Relaxed surfaces of U3Ir3Sb4 (I-43d)

Miller indices refer to the conventional cell with roughly a = 9.6 Å. A slab's termination, or an adsorbate's site, needn't be the most stable one. Unless it was free, the lattice is the bulk crystal's, which may come from another functional.

A (332) slab (30 Ir, 40 Sb and 30 U atoms, net moment 21 μB), relaxed in r2SCAN with the first 36 atoms held:
100
Lattice="13.7216 0 0 -0.0005 16.0113 0 0 0 25.7517" pbc="T T F"
U 1.716 3.95 11.151
Ir 8.577 3.95 11.151
Ir 5.146 11.956 11.15
U 12.007 11.956 11.15
U 11.12 2.481 11.436
U 2.604 10.486 11.437
Sb 6.855 6.017 11.497
Sb 6.868 14.023 11.497
Sb 8.005 1.391 11.843
Sb 5.719 9.396 11.843
U 12.894 7.598 11.899
U 0.827 15.604 11.898
Ir 12.864 4.672 12.441
Ir 0.859 12.678 12.441
Sb 10.299 5.526 12.532
Sb 3.424 13.532 12.531
Sb 4.574 3.575 12.863
Sb 9.149 11.581 12.863
Ir 2.573 1.758 12.959
Ir 11.15 9.764 12.959
U 5.147 0.301 13.217
Ir 12.007 0.301 13.217
Ir 1.716 8.308 13.217
U 8.577 8.308 13.217
U 4.259 6.838 13.502
U 9.465 14.843 13.503
Sb 0.008 2.368 13.564
Sb 13.715 10.374 13.563
Sb 1.144 5.748 13.909
Sb 12.579 13.754 13.909
U 7.689 3.95 13.964
U 6.034 11.955 13.965
Ir 7.72 1.024 14.508
Ir 6.003 9.029 14.508
Sb 10.285 1.878 14.598
Sb 3.438 9.884 14.598
Sb 6.033 15.774 7.649
U 1.143 6.815 8.187
U 12.665 14.814 8.2
Sb 3.696 4.776 8.264
Sb 10.092 12.842 8.269
Sb 0.08 1.682 8.458
Sb 0.059 9.705 8.517
Ir 1.124 4.121 8.643
Sb 4.597 10.914 8.632
Ir 12.625 12.098 8.634
Sb 9.226 2.94 8.652
Ir 11.244 1.22 9.126
Ir 2.635 9.119 9.132
U 8.712 15.718 9.16
U 5.135 7.734 9.256
Ir 12.27 7.634 9.418
U 4.157 14.128 9.426
Ir 1.5 15.586 9.401
U 9.598 6.157 9.557
Sb 12.552 4.987 9.722
Sb 1.193 12.965 9.747
U 6.001 3.095 9.917
U 7.679 11.215 9.893
Ir 6.039 0.326 10.266
Sb 10.294 9.26 10.331
Sb 3.446 1.173 10.417
Ir 7.811 8.272 10.474
Ir 4.38 5.399 10.838
Sb 2.339 7.179 10.928
Ir 9.378 13.391 10.858
Sb 11.397 15.217 10.913
Sb 11.523 7.802 14.818
Sb 2.262 15.854 14.81
Ir 9.397 6.13 15.024
Ir 4.354 14.05 15.036
Ir 5.029 4.762 15.213
Ir 8.753 12.788 15.219
U 12.045 4.594 15.26
U 1.699 12.59 15.283
U 2.558 3.199 15.542
U 11.112 11.145 15.588
Sb 6.817 6.729 15.765
Sb 6.918 14.73 15.812
U 12.955 0.356 15.972
U 0.904 8.239 16.046
Sb 5.761 2.225 16.144
Sb 7.871 10.312 16.181
Ir 1.014 5.137 16.482
Ir 13.025 13.405 16.576
Sb 10.433 14.236 16.721
Sb 3.442 6.268 16.808
Ir 11.354 2.691 16.875
Ir 2.35 10.599 16.915
Ir 12.015 9.165 17.008
Ir 1.511 1.023 17.12
U 8.623 1.254 17.161
Sb 9.25 4.437 17.212
U 5.053 9.204 17.177
U 9.486 7.78 17.264
Sb 4.432 12.416 17.268
U 4.147 15.607 17.335
Sb 13.658 11.082 17.843
Sb 0.037 3.124 17.902
Sb 1.201 14.505 18.026
